Relaxed structures: In0.9375Al0.0625As0.875Sb0.125/In0.5Al0.5As0.4375Sb0.5625 on GaSb(001)

Each layer is strained to the substrate's lattice, and an alloy is one quasirandom cell.

A superlattice of the two layers (Al13As33In35Sb15), relaxed in r2SCAN:
96
Lattice="8.6394 0 0 0 8.6394 0 0 0 36.8115" pbc="T T T"
In 4.316 8.568 0.743
In 8.638 0.011 0.797
In 0.018 4.297 0.829
In 4.308 4.393 0.788
As 6.462 4.322 2.329
As 2.17 8.615 2.299
As 6.463 8.631 2.266
As 2.182 4.337 2.364
In 2.189 2.131 3.835
In 6.447 2.12 3.807
In 6.461 6.516 3.828
In 2.175 6.504 3.885
As 8.621 2.138 5.303
As 8.614 6.5 5.344
As 4.334 2.034 5.385
As 4.341 6.596 5.425
Al 4.329 0.02 6.85
In 4.394 4.295 6.773
In 8.54 4.31 6.8
In 8.633 0.01 6.879
As 2.28 0.036 8.282
As 6.362 0.026 8.29
Sb 2.162 4.303 8.4
As 6.452 4.294 8.394
In 6.376 6.511 9.831
In 6.454 2.126 9.925
In 2.276 6.614 9.916
In 2.177 2.045 10.01
As 4.338 2.129 11.515
As 8.615 2.112 11.485
As 4.348 6.51 11.514
Sb 8.624 6.518 11.475
In 4.321 4.316 13.001
In 4.334 0.004 13.076
In 8.636 4.23 13.068
In 8.619 0.082 13.152
As 2.174 0.022 14.623
As 6.457 0.016 14.639
As 2.184 4.299 14.559
As 6.453 4.307 14.57
In 2.192 2.185 16.145
In 6.443 2.174 16.132
In 2.175 6.457 16.094
In 6.458 6.469 16.11
As 8.625 2.249 17.624
As 0 6.397 17.601
As 4.328 2.156 17.715
As 4.311 6.49 17.682
Al 4.316 0.001 19.017
Al 4.384 4.327 18.963
Al 8.555 4.335 18.959
In 0.013 8.63 19.056
As 6.465 4.347 20.303
Sb 2.154 4.267 20.435
As 6.357 8.614 20.407
As 2.292 0.042 20.475
In 6.454 2.189 21.846
Al 2.196 2.047 21.903
In 6.383 6.45 21.938
In 2.258 6.556 22.069
Sb 0.078 2.109 23.481
Sb 4.247 2.234 23.54
Sb 8.597 6.528 23.635
As 4.363 6.428 23.654
Al 4.305 4.41 25.057
In 0.053 4.272 25.239
In 4.376 8.598 25.174
In 8.55 0.057 25.37
Sb 6.337 4.225 26.732
Sb 2.343 4.338 26.845
As 6.39 0.098 26.862
Sb 2.218 8.629 26.957
Al 6.31 2.076 28.317
In 6.357 6.545 28.326
Al 2.333 2.19 28.43
Al 2.325 6.452 28.46
Sb 8.604 2.234 29.725
Sb 0.068 6.405 29.84
As 4.359 2.128 29.88
As 4.269 6.506 29.979
Al 4.396 4.296 31.204
Al 4.308 0.023 31.319
In 0.034 0.027 31.441
Al 8.518 4.294 31.378
Sb 2.193 4.223 32.731
As 6.405 4.33 32.662
As 6.344 8.622 32.732
As 2.315 0.071 32.835
In 6.432 2.17 34.208
Al 2.21 2.064 34.277
In 6.35 6.462 34.273
In 2.283 6.524 34.353
Sb 0.071 2.153 35.833
Sb 4.249 2.173 35.92
Sb 8.616 6.471 35.907
As 4.339 6.467 35.98
